Relaxed point defects in CuLi3Si2Sr2O8 (P21212)

Each is one defect in a periodic cell, named by the atoms that it adds and removes. Nearby atoms may have rearranged, and its site needn't be the most stable one. Unless it was free, the lattice is the bulk crystal's, which may come from another functional.

Cu in place of one Si atom (Cu9Li24O64Si15Sr16, charge -2, atomic moments summing to 1 μB), loosely relaxed in r2SCAN:
128
Lattice="-10.4315 0 0 -5.2158 10.3979 0 0 0 -13.4114" pbc="T T T"
Cu -5.183 5.245 -13.251
Cu -13.026 7.787 -13.274
Cu -7.827 7.773 -13.237
Cu -10.455 10.319 -13.249
O -8.723 0.895 -12.604
O -12.073 4.291 -12.566
O -3.532 6.161 -12.59
O -12.091 9.397 -12.561
O -3.659 0.841 -12.513
O -6.756 4.32 -12.5
O -8.729 6.158 -12.549
O -6.949 9.366 -12.502
Sr -10.434 2.547 -11.834
Sr -5.192 2.585 -11.686
Sr -10.404 7.755 -11.654
Sr -5.223 7.826 -11.671
Si -13.02 5.202 -11.617
Si -7.79 5.208 -11.586
Si -13.036 10.381 -11.616
Si -7.868 10.354 -11.572
O -6.863 0.923 -10.674
O -1.688 0.929 -10.674
O -8.75 4.243 -10.68
O -3.556 4.265 -10.685
O -12.099 6.16 -10.658
O -13.985 9.443 -10.664
O -6.885 6.17 -10.605
O -8.787 9.424 -10.572
Li -0.013 0.028 -10.024
Li -7.845 2.593 -10.05
Li -2.572 2.598 -10.043
Li -10.43 5.136 -10.041
Li -5.226 5.195 -10.033
Li -13.039 7.799 -10.015
Li -7.819 7.802 -9.988
Li -10.429 10.388 -10.011
O -9.481 1.64 -9.303
O -4.263 1.656 -9.313
O -11.391 3.545 -9.303
O -6.168 3.542 -9.318
O -9.498 6.827 -9.305
O -4.267 6.858 -9.31
O -11.392 8.736 -9.305
O -6.156 8.765 -9.308
Si -10.434 2.596 -8.363
Si -5.217 2.6 -8.367
Sr -2.613 5.198 -8.353
Si -10.438 7.788 -8.36
Si -5.218 7.806 -8.361
Sr -7.826 0.003 -8.346
Sr -2.612 0.008 -8.338
Sr -7.826 5.19 -8.35
O -6.163 1.65 -7.414
O -0.953 1.647 -7.412
O -9.481 3.549 -7.42
O -4.273 3.549 -7.414
O -11.384 6.845 -7.403
O -6.176 6.863 -7.414
O -9.483 8.736 -7.412
O -14.703 8.755 -7.406
Li -10.431 0.034 -6.695
Li -7.855 2.599 -6.694
Li -2.585 2.609 -6.694
Li -10.443 5.167 -6.705
Li -5.215 5.207 -6.705
Li -13.043 7.797 -6.705
Li -7.827 7.798 -6.698
Li -10.436 10.396 -6.701
O -3.579 6.166 -6.072
O -8.755 0.941 -6.025
O -3.561 0.946 -6.01
O -12.118 4.273 -6.037
O -6.874 4.26 -6.024
O -8.773 6.151 -6.018
O -12.084 9.441 -6.041
O -6.887 9.444 -6.013
Sr -5.22 2.603 -5.07
Si -7.812 5.213 -5.063
Si -2.641 5.222 -5.09
Sr -10.448 7.792 -5.073
Sr -5.204 7.823 -5.063
Si -13.024 10.393 -5.07
Si -7.839 10.384 -5.05
Sr -10.437 2.592 -4.949
O -3.65 4.309 -4.169
O -12.152 6.223 -4.167
O -6.814 0.915 -4.142
O -1.684 0.917 -4.091
O -8.743 4.274 -4.105
O -6.853 6.171 -4.136
O -13.959 9.424 -4.131
O -8.803 9.427 -4.128
Li -7.845 2.596 -3.389
Li -2.6 2.582 -3.4
Li -10.451 5.177 -3.426
Li -5.23 5.227 -3.401
Li -13.046 7.818 -3.403
Li -7.83 7.802 -3.394
Li -10.429 10.376 -3.382
Li -10.438 0.083 -3.325
O -11.569 3.684 -3.021
O -9.358 1.599 -2.872
O -9.484 6.847 -2.767
O -4.286 1.633 -2.744
O -6.13 3.568 -2.713
O -4.255 6.875 -2.722
O -11.405 8.72 -2.7
O -6.176 8.737 -2.747
Sr -7.861 0.041 -1.761
Si -5.197 2.594 -1.789
Cu -10.384 2.875 -1.796
Sr -13.034 5.194 -1.801
Si -10.417 7.78 -1.797
Si -5.236 7.798 -1.794
Sr -2.6 0.011 -1.681
Sr -7.821 5.178 -1.711
O -6.172 6.834 -0.858
O -9.474 8.724 -0.852
O -6.132 1.65 -0.81
O -4.238 3.518 -0.809
O -11.327 6.803 -0.816
O -14.738 8.739 -0.798
O -1.068 1.54 -0.478
O -9.283 3.622 -0.389
Cu -0.008 -0.001 -0.291
Cu -2.585 2.616 -0.3
Cu -10.395 5.148 -0.251
Cu -7.739 2.565 -0.199

Si in place of one O atom (Cu8Li24O63Si17Sr16, charge +2), loosely relaxed in r2SCAN:
128
Lattice="-10.4315 0 0 -5.2158 10.3979 0 0 0 -13.4114" pbc="T T T"
Cu -5.227 5.14 -13.387
Cu -5.236 10.331 -13.409
Cu -7.808 7.742 -13.171
Cu -13.04 7.774 -13.157
Cu -7.572 2.442 -13.008
O -8.675 5.965 -12.752
O -8.762 0.913 -12.648
O -3.519 0.901 -12.623
O -3.44 6.108 -12.649
O -12.114 9.397 -12.633
O -6.871 9.409 -12.585
O -11.982 4.214 -12.523
O -6.723 4.125 -12.373
Sr -10.38 7.692 -11.726
Sr -5.016 2.55 -11.568
Si -7.793 5.14 -11.62
Si -12.956 5.187 -11.619
Sr -5.201 7.75 -11.631
Si -13.032 10.354 -11.647
Si -7.824 10.364 -11.623
Sr -10.453 2.533 -11.529
O -6.856 0.966 -10.799
O -1.669 0.915 -10.676
O -8.797 4.239 -10.696
O -3.507 4.268 -10.688
O -12.044 6.146 -10.669
O -6.913 6.156 -10.691
O -8.788 9.422 -10.703
O -13.995 9.464 -10.693
Li -7.777 2.61 -10.016
Li -10.426 5.184 -9.979
Li -5.218 5.171 -10.021
Li -13.006 7.794 -10.021
Li -7.831 7.798 -10.003
Li -10.423 10.345 -10.027
Li -5.22 10.355 -9.972
Li -2.567 2.591 -9.936
O -9.467 1.639 -9.295
O -4.248 1.638 -9.295
O -11.377 3.527 -9.301
O -6.154 3.529 -9.31
O -4.264 6.849 -9.335
O -9.483 6.854 -9.321
O -6.172 8.736 -9.322
O -11.387 8.76 -9.345
Si -5.209 2.589 -8.35
Sr -13.042 5.214 -8.353
Sr -7.822 5.201 -8.368
Si -10.439 7.813 -8.388
Si -5.214 7.792 -8.377
Si -10.422 2.59 -8.344
Sr -13.033 10.392 -8.335
Sr -7.823 10.381 -8.34
O -6.158 1.633 -7.404
O -0.945 1.643 -7.398
O -4.266 3.548 -7.408
O -9.483 3.553 -7.405
O -6.157 6.842 -7.421
O -11.398 6.879 -7.432
O -14.7 8.754 -7.427
O -9.505 8.77 -7.423
Li -10.441 5.221 -6.757
Li -5.213 -0.001 -6.706
Li -0.008 0.008 -6.706
Li -7.84 2.601 -6.735
Li -2.611 2.621 -6.738
Li -5.213 5.193 -6.73
Li -13.035 7.808 -6.735
Li -7.83 7.789 -6.738
O -8.797 6.153 -6.063
O -3.542 6.179 -6.051
O -8.801 0.983 -5.996
O -3.517 0.996 -6
O -6.903 4.22 -6.032
O -12.084 4.269 -6.034
O -6.895 9.422 -5.977
O -12.134 9.476 -5.912
Si -2.612 0.012 -5.051
Sr -10.463 2.635 -5.109
Sr -5.23 2.59 -5.115
Si -7.842 5.211 -5.125
Si -2.615 5.214 -5.095
Sr -10.463 7.799 -5.107
Sr -5.18 7.796 -5.131
Si -7.881 0.055 -5.007
O -3.614 4.268 -4.193
O -6.844 6.184 -4.245
O -1.623 0.9 -4.071
O -8.779 4.301 -4.112
O -12.118 6.153 -4.108
O -8.838 9.503 -4.122
O -6.957 1.019 -4.036
O -14.079 9.557 -4.027
Li -5.176 5.195 -3.552
Li -7.848 7.91 -3.624
Li -2.753 2.545 -3.548
Li -7.677 2.797 -3.497
Li -5.259 0.003 -3.412
Li -10.411 5.275 -3.405
Li -13.054 7.837 -3.411
Li -5.39 10.189 -3.422
O -11.656 3.476 -2.92
O -9.422 6.949 -2.846
O -4.309 6.876 -2.761
O -4.288 1.654 -2.747
O -6.101 3.613 -2.703
O -6.274 8.648 -2.651
O -11.435 8.683 -2.63
O -9.43 2.134 -2.223
Sr -7.533 5.674 -1.94
Si -5.188 2.615 -1.78
Sr -2.724 5.273 -1.804
Si -10.417 7.707 -1.791
Si -5.17 7.832 -1.753
Sr -7.766 0.019 -1.725
Si -10.947 2.768 -1.685
Sr -7.951 10.301 -1.725
Si -8.802 3.305 -1.111
O -11.203 6.548 -0.911
O -14.628 8.841 -0.915
O -1.101 1.547 -0.802
O -6.068 1.634 -0.775
O -4.238 3.543 -0.794
O -9.538 8.628 -0.738
O -5.953 6.909 -0.631
Cu -10.397 4.744 -0.419
Cu -2.625 2.634 -0.087
Cu -10.404 10.353 -0.058

Si in place of one O atom (Cu8Li24O63Si17Sr16, charge +4), loosely relaxed in r2SCAN:
128
Lattice="-10.4315 0 0 -5.2158 10.3979 0 0 0 -13.4114" pbc="T T T"
Cu -7.83 7.825 -13.264
O -12.279 4.404 -12.87
O -3.496 0.938 -12.694
O -8.729 6.112 -12.701
O -6.856 9.435 -12.569
O -3.661 6.24 -12.501
O -12.244 9.523 -12.468
O -6.861 4.119 -12.347
O -8.961 1.267 -11.964
Sr -10.755 2.922 -11.917
Sr -4.994 2.612 -11.764
Sr -10.421 7.802 -11.752
Si -2.612 0.016 -11.669
Si -2.645 5.249 -11.701
Sr -5.31 7.719 -11.674
Si -7.864 5.219 -11.639
Si -7.851 0.055 -11.545
O -12.023 6.096 -10.776
O -1.65 0.988 -10.74
O -3.474 4.219 -10.731
O -8.862 4.261 -10.717
O -6.94 6.154 -10.675
O -8.78 9.492 -10.713
Li -7.278 3.211 -10.515
O -7.204 1.188 -10.408
O -14.176 9.966 -10.336
Si -8.965 1.385 -10.182
Li -5.673 10.111 -10.1
Li -2.623 2.554 -9.961
Li -5.189 5.207 -10.044
Li -10.417 5.265 -9.984
Li -7.87 7.791 -10.002
Li -12.921 7.585 -9.929
Li -10.285 10.318 -9.882
O -4.282 1.624 -9.358
O -11.361 3.521 -9.365
O -4.236 6.885 -9.369
O -11.395 8.738 -9.404
O -6.047 3.629 -9.268
O -9.479 6.859 -9.341
O -6.244 8.648 -9.244
Si -5.175 2.581 -8.351
Si -10.461 2.655 -8.368
Si -10.446 7.791 -8.407
Sr -7.788 5.217 -8.323
Sr -2.652 5.156 -8.347
Si -5.201 7.744 -8.337
Sr -7.856 10.363 -8.28
Sr -12.849 10.182 -8.011
O -0.762 1.459 -7.613
O -9.369 3.44 -7.516
O -11.428 6.847 -7.486
O -6.118 1.62 -7.403
O -4.197 3.475 -7.386
O -6.102 6.767 -7.383
O -14.677 8.683 -7.384
O -9.549 8.771 -7.442
Li -7.745 2.564 -6.696
Li -5.203 5.135 -6.682
Li -10.454 5.26 -6.685
Li -7.784 7.757 -6.699
Li -5.172 10.293 -6.682
Li -5.12 0.001 -6.585
Li -2.67 2.609 -6.605
Li -13.037 7.657 -6.606
O -8.726 0.899 -5.984
O -3.494 0.943 -5.997
O -12.038 4.187 -6.04
O -6.871 4.208 -5.989
O -8.769 6.109 -6.044
O -3.536 6.068 -6.018
O -6.857 9.416 -5.994
O -12.059 9.392 -5.877
Si -13.003 5.134 -5.072
Si -7.823 5.177 -5.062
Sr -10.379 2.557 -5.029
Sr -5.215 2.579 -5.039
Sr -5.199 7.749 -5.049
Sr -10.387 7.768 -5.045
Si -13.03 10.373 -4.969
Si -7.786 10.375 -5.032
O -1.624 0.924 -4.079
O -3.519 4.192 -4.112
O -8.789 4.254 -4.099
O -12.055 6.101 -4.137
O -6.885 6.141 -4.111
O -8.764 9.449 -4.091
O -6.869 0.942 -4.044
O -14.007 9.439 -4.043
Li -7.814 2.615 -3.406
Li -2.592 2.565 -3.401
Li -10.428 5.183 -3.401
Li -5.209 5.179 -3.416
Li -13.02 7.768 -3.43
Li -7.809 7.806 -3.417
Li -10.423 10.38 -3.411
Li -5.224 10.362 -3.387
O -11.383 8.742 -2.768
O -4.291 1.635 -2.669
O -9.452 1.653 -2.731
O -11.369 3.515 -2.705
O -6.19 3.53 -2.729
O -9.477 6.88 -2.677
O -4.256 6.864 -2.7
O -6.18 8.723 -2.673
Si -10.396 2.584 -1.795
Si -5.257 2.599 -1.78
Sr -2.62 5.175 -1.819
Sr -7.812 5.258 -1.812
Si -10.453 7.836 -1.789
Si -5.219 7.781 -1.756
Sr -13.03 10.367 -1.829
Sr -7.835 10.367 -1.777
O -0.88 1.642 -0.771
O -9.482 3.54 -0.781
O -4.34 3.546 -0.785
O -6.138 6.838 -0.76
O -11.42 6.919 -0.799
O -9.557 8.784 -0.766
O -6.208 1.67 -0.749
O -14.723 8.758 -0.746
Cu -5.2 0.055 -0.293
Cu -10.426 5.271 -0.271
Cu -5.253 10.365 -0.278
Cu -2.641 2.588 -0.183
Cu -7.793 2.704 -0.195
Cu -5.23 5.193 -0.19
Cu -13.109 7.716 -0.195

Si in place of one O atom (Cu8Li24O63Si17Sr16, charge -2), loosely relaxed in r2SCAN:
128
Lattice="-10.4315 0 0 -5.2158 10.3979 0 0 0 -13.4114" pbc="T T T"
Cu -2.407 2.479 -13.379
Cu -13.113 7.849 -13.352
Cu -7.764 7.863 -13.089
O -3.533 0.933 -12.575
O -6.836 9.486 -12.556
O -8.899 0.774 -12.467
O -12.242 4.112 -12.48
O -3.505 6.176 -12.519
O -12.097 9.435 -12.533
O -8.616 6.285 -12.42
O -6.61 4.376 -12.324
Sr -5.131 2.584 -11.651
Sr -10.445 7.792 -11.662
Si -2.591 0.017 -11.601
Sr -10.357 2.65 -11.599
Si -2.625 5.168 -11.562
Sr -5.18 7.793 -11.644
Si -13.064 10.346 -11.56
Si -7.715 5.259 -11.502
O -6.879 0.943 -10.679
O -12.05 6.097 -10.652
O -8.767 9.464 -10.667
O -1.655 0.95 -10.637
O -8.703 4.299 -10.611
O -3.599 4.292 -10.571
O -13.937 9.382 -10.558
O -6.826 6.208 -10.494
Li -10.404 0.005 -10.031
Li -7.773 2.606 -10.033
Li -2.569 2.626 -10.028
Li -10.398 5.209 -10.009
Li -5.229 5.183 -9.988
Li -13.013 7.756 -9.99
Li -7.821 7.808 -10.01
Li -10.443 10.394 -10.02
O -9.457 1.644 -9.283
O -4.263 1.642 -9.313
O -6.17 3.526 -9.281
O -11.363 3.552 -9.286
O -9.477 6.852 -9.294
O -4.231 6.853 -9.284
O -11.368 8.742 -9.31
O -6.141 8.766 -9.292
Sr -2.609 -0.001 -8.375
Si -5.212 2.581 -8.352
Si -10.428 7.796 -8.353
Si -5.2 7.795 -8.356
Si -10.421 2.589 -8.35
Sr -7.813 5.194 -8.349
Sr -2.603 5.188 -8.331
Sr -13.034 10.378 -8.333
O -6.158 1.621 -7.407
O -0.956 1.635 -7.418
O -9.477 3.533 -7.394
O -4.262 3.526 -7.4
O -6.147 6.84 -7.41
O -11.386 6.851 -7.407
O -14.692 8.736 -7.385
O -9.487 8.749 -7.406
Li -7.836 7.786 -6.751
Li -7.843 2.574 -6.721
Li -2.63 2.603 -6.696
Li -10.426 5.171 -6.713
Li -5.2 5.176 -6.724
Li -13.042 7.791 -6.697
Li -10.439 10.359 -6.706
Li -5.222 10.37 -6.726
O -8.772 0.901 -6.05
O -3.581 0.936 -6.078
O -6.873 4.241 -6.091
O -8.768 6.16 -6.083
O -6.905 9.397 -6.079
O -12.083 4.263 -6.043
O -3.545 6.14 -6.024
O -12.082 9.429 -6.001
Sr -10.447 2.555 -5.119
Sr -5.3 2.57 -5.074
Si -7.827 5.188 -5.148
Si -2.607 5.176 -5.062
Sr -10.489 7.716 -5.052
Sr -5.195 7.763 -5.101
Si -13.064 10.367 -5.055
Si -7.867 10.352 -5.148
O -1.703 0.851 -4.188
O -3.595 4.199 -4.193
O -8.785 4.257 -4.224
O -6.859 6.146 -4.228
O -14.011 9.376 -4.152
O -8.844 9.407 -4.225
O -6.913 0.919 -4.103
O -12.136 6.125 -4.074
Li -7.849 7.811 -3.601
Li -2.686 2.487 -3.511
Li -10.529 10.393 -3.465
Li -5.104 5.147 -3.447
Li -5.299 10.275 -3.449
Li -13.064 7.809 -3.311
Li -8.03 2.818 -3.132
Li -10.24 4.963 -3.123
O -9.634 1.465 -2.992
O -11.549 3.371 -2.984
O -4.295 1.61 -2.799
O -6.099 3.56 -2.782
O -9.455 6.988 -2.754
O -4.275 6.789 -2.726
O -6.228 8.601 -2.737
O -11.395 8.81 -2.716
Si -10.617 2.388 -2.024
Sr -7.551 5.537 -1.882
Sr -7.981 10.22 -1.878
Si -5.154 2.616 -1.834
Si -5.153 7.8 -1.779
Si -10.458 7.851 -1.783
Sr -7.883 0.197 -1.697
Sr -12.901 5.101 -1.726
O -1.207 1.368 -1.198
O -14.621 8.84 -0.975
O -4.191 3.557 -0.9
O -6.013 1.676 -0.773
Si -9.334 3.647 -0.79
O -11.448 6.938 -0.837
O -9.541 8.716 -0.723
O -5.971 6.934 -0.645
Cu -7.476 2.864 -0.163
Cu -10.302 5.459 -0.242
Cu -5.099 5.163 -0.097
Cu -10.449 10.378 -0.069
Cu -10.497 0.184 -0.017

Si in place of one O atom (Cu8Li24O63Si17Sr16, charge +1, atomic moments summing to 0.6 μB), loosely relaxed in r2SCAN:
128
Lattice="-10.4315 0 0 -5.2158 10.3979 0 0 0 -13.4114" pbc="T T T"
Cu -5.224 5.129 -13.395
Cu -5.21 10.356 -13.327
Cu -13.013 7.764 -13.207
Cu -7.554 2.478 -13.112
Cu -7.781 7.741 -13.132
O -8.637 5.989 -12.735
O -8.755 0.84 -12.565
O -3.502 0.905 -12.622
O -3.444 6.103 -12.631
O -12.08 9.368 -12.573
O -6.859 9.41 -12.591
O -12.003 4.195 -12.511
O -6.667 4.146 -12.31
Sr -10.368 7.682 -11.718
Sr -10.395 2.537 -11.571
Sr -5.039 2.52 -11.573
Si -12.968 5.175 -11.61
Si -7.764 5.15 -11.605
Sr -5.17 7.746 -11.635
Si -13.01 10.317 -11.591
Si -7.806 10.369 -11.627
O -6.835 0.919 -10.723
O -1.648 0.914 -10.677
O -8.781 4.256 -10.683
O -3.516 4.258 -10.673
O -12.04 6.129 -10.665
O -6.902 6.176 -10.661
O -8.77 9.43 -10.699
O -13.956 9.412 -10.623
Li -7.762 2.599 -10.034
Li -2.547 2.595 -9.967
Li -10.417 5.175 -9.982
Li -5.223 5.155 -10.039
Li -12.993 7.782 -10.005
Li -7.814 7.803 -10.005
Li -10.419 10.332 -10.014
Li -5.195 10.358 -9.987
O -9.455 1.638 -9.293
O -4.235 1.637 -9.282
O -11.369 3.527 -9.307
O -6.151 3.52 -9.299
O -4.26 6.836 -9.319
O -9.473 6.853 -9.308
O -11.375 8.75 -9.332
O -6.156 8.743 -9.32
Si -10.416 2.59 -8.352
Sr -13.038 5.205 -8.358
Sr -7.812 5.201 -8.378
Si -10.43 7.809 -8.376
Si -5.206 7.793 -8.374
Si -5.201 2.586 -8.343
Sr -13.021 10.39 -8.331
Sr -7.811 10.384 -8.348
O -6.148 1.63 -7.394
O -0.942 1.645 -7.404
O -4.261 3.549 -7.403
O -9.482 3.554 -7.408
O -11.393 6.875 -7.422
O -6.156 6.854 -7.417
O -14.693 8.755 -7.422
O -9.5 8.774 -7.417
Li -10.434 5.216 -6.754
Li -10.435 0.012 -6.713
Li -5.202 0 -6.695
Li -7.842 2.61 -6.738
Li -2.616 2.621 -6.733
Li -5.21 5.202 -6.736
Li -13.035 7.807 -6.731
Li -7.83 7.796 -6.745
O -6.892 4.246 -6.061
O -8.789 6.174 -6.095
O -3.542 6.187 -6.062
O -8.796 0.981 -6.007
O -3.524 1 -5.998
O -12.089 4.275 -6.037
O -6.897 9.429 -6.001
O -12.132 9.474 -5.899
Si -7.844 5.226 -5.152
Si -2.615 0.007 -5.062
Sr -10.463 2.632 -5.106
Sr -5.261 2.594 -5.107
Si -2.623 5.221 -5.098
Sr -10.467 7.789 -5.098
Sr -5.188 7.81 -5.126
Si -7.885 0.059 -5.003
O -6.861 6.195 -4.252
O -8.796 4.311 -4.177
O -3.639 4.278 -4.214
O -1.625 0.89 -4.086
O -12.131 6.161 -4.109
O -8.837 9.489 -4.138
O -6.97 1.027 -4.033
O -14.093 9.566 -4.03
Li -2.772 2.537 -3.576
Li -5.195 5.198 -3.556
Li -7.857 7.903 -3.605
Li -5.284 0.002 -3.414
Li -7.761 2.812 -3.422
Li -10.405 5.235 -3.371
Li -13.067 7.865 -3.391
Li -5.383 10.229 -3.371
O -11.705 3.48 -2.958
O -4.298 1.651 -2.772
O -4.32 6.878 -2.786
O -9.453 6.95 -2.826
O -6.106 3.608 -2.715
O -11.438 8.723 -2.639
O -6.279 8.652 -2.649
O -9.466 2.144 -2.353
Sr -7.549 5.657 -1.927
Si -5.184 2.616 -1.792
Si -10.959 2.735 -1.758
Sr -2.747 5.264 -1.822
Si -10.444 7.734 -1.783
Si -5.17 7.83 -1.759
Sr -7.806 0.08 -1.696
Sr -7.973 10.293 -1.731
Si -8.889 3.314 -1.073
O -1.137 1.502 -0.909
O -11.278 6.618 -0.892
O -14.614 8.833 -0.936
O -6.041 1.627 -0.777
O -4.226 3.54 -0.819
O -9.546 8.631 -0.729
O -5.939 6.902 -0.638
Cu -10.486 4.77 -0.487
Cu -10.419 10.339 -0.072
Cu -2.592 2.634 -0.049

Si in place of one O atom (Cu8Li24O63Si17Sr16, charge +3, atomic moments summing to 0.5 μB), loosely relaxed in r2SCAN:
128
Lattice="-10.4315 0 0 -5.2158 10.3979 0 0 0 -13.4114" pbc="T T T"
Cu -5.29 10.356 -13.369
Cu -7.79 7.874 -13.331
O -8.814 0.965 -12.876
O -3.539 0.906 -12.713
O -12.15 4.275 -12.696
O -8.71 6.165 -12.741
O -3.567 6.146 -12.595
O -6.82 9.457 -12.485
O -6.868 4.173 -12.381
O -12.293 9.407 -12.081
Sr -10.536 2.712 -11.893
Sr -5.042 2.601 -11.784
Sr -5.217 7.677 -11.751
Si -2.66 0.034 -11.661
Si -8.049 0.187 -11.706
Si -2.609 5.198 -11.669
Si -7.865 5.284 -11.665
Sr -10.423 7.786 -11.748
O -1.753 1.032 -10.721
O -3.54 4.249 -10.706
O -8.877 4.363 -10.748
O -12.043 6.106 -10.742
O -6.906 6.195 -10.708
O -8.781 9.452 -10.724
O -7.471 1.4 -10.64
Li -7.389 3.254 -10.558
O -14.393 10.205 -10.476
Li -5.781 10.094 -10.305
Li -12.881 7.666 -10.069
Li -2.644 2.616 -9.999
Li -10.433 5.241 -10.015
Li -5.213 5.201 -10.042
Li -7.831 7.804 -10.007
Li -10.309 10.259 -9.975
Si -8.856 1.267 -9.595
O -4.363 1.592 -9.427
O -11.4 3.566 -9.366
O -4.211 6.965 -9.429
O -11.33 8.687 -9.413
O -6.121 3.593 -9.283
O -9.438 6.831 -9.292
O -6.233 8.708 -9.232
Si -5.208 2.556 -8.387
Si -10.487 2.692 -8.379
Sr -2.655 5.21 -8.361
Si -10.407 7.77 -8.384
Si -5.182 7.779 -8.365
Sr -2.642 0.012 -8.306
Sr -7.794 5.209 -8.326
Sr -12.66 9.958 -7.871
O -0.845 1.563 -7.548
O -9.443 3.519 -7.479
O -4.196 3.459 -7.46
O -6.103 1.584 -7.401
O -6.072 6.762 -7.438
O -11.418 6.88 -7.437
O -14.652 8.675 -7.372
O -9.543 8.787 -7.421
Li -7.772 2.507 -6.749
Li -2.622 2.614 -6.658
Li -5.207 5.129 -6.701
Li -10.436 5.22 -6.695
Li -7.775 7.781 -6.729
Li -15.57 10.33 -6.737
Li -13.016 7.587 -6.489
Li -10.258 10.394 -6.511
O -8.744 6.121 -6.053
O -8.702 0.87 -5.958
O -3.476 0.963 -5.987
O -12.051 4.204 -6.019
O -6.866 4.202 -6
O -3.565 6.049 -5.998
O -6.848 9.427 -6.013
O -12.022 9.365 -5.71
Si -7.813 5.176 -5.069
Sr -10.379 2.556 -5.048
Sr -5.215 2.581 -5.039
Si -2.585 5.131 -5.046
Sr -10.354 7.736 -4.999
Sr -5.207 7.763 -5.049
Si -7.769 10.379 -5.036
Si -13.035 10.381 -4.889
O -1.609 0.917 -4.076
O -3.529 4.188 -4.089
O -8.786 4.263 -4.108
O -12.079 6.121 -4.122
O -6.879 6.138 -4.114
O -8.752 9.448 -4.102
O -6.884 0.971 -3.983
O -14.027 9.448 -3.984
Li -7.822 2.625 -3.379
Li -2.588 2.57 -3.408
Li -10.435 5.172 -3.392
Li -5.209 5.177 -3.409
Li -13.023 7.788 -3.388
Li -7.795 7.802 -3.393
Li -10.444 10.376 -3.383
Li -5.224 10.375 -3.361
O -11.376 3.542 -2.763
O -4.27 1.64 -2.702
O -9.471 1.661 -2.734
O -6.175 3.535 -2.708
O -4.271 6.824 -2.729
O -9.476 6.88 -2.661
O -11.383 8.743 -2.718
O -6.173 8.717 -2.673
Sr -7.869 0.012 -1.754
Si -10.433 2.604 -1.823
Si -5.229 2.586 -1.786
Sr -7.823 5.241 -1.788
Sr -2.612 5.176 -1.766
Si -10.447 7.829 -1.757
Si -5.201 7.765 -1.774
Sr -7.81 10.39 -1.778
O -6.161 1.65 -0.765
O -0.944 1.661 -0.848
O -4.307 3.527 -0.782
O -9.506 3.561 -0.833
O -6.134 6.832 -0.77
O -11.392 6.906 -0.754
O -14.69 8.704 -0.784
O -9.539 8.779 -0.744
Cu -5.23 0.023 -0.317
Cu -2.601 2.593 -0.166
Cu -10.447 5.221 -0.199
Cu -5.228 5.176 -0.186
Cu -13.059 7.779 -0.208
Cu -7.79 2.738 -0.079
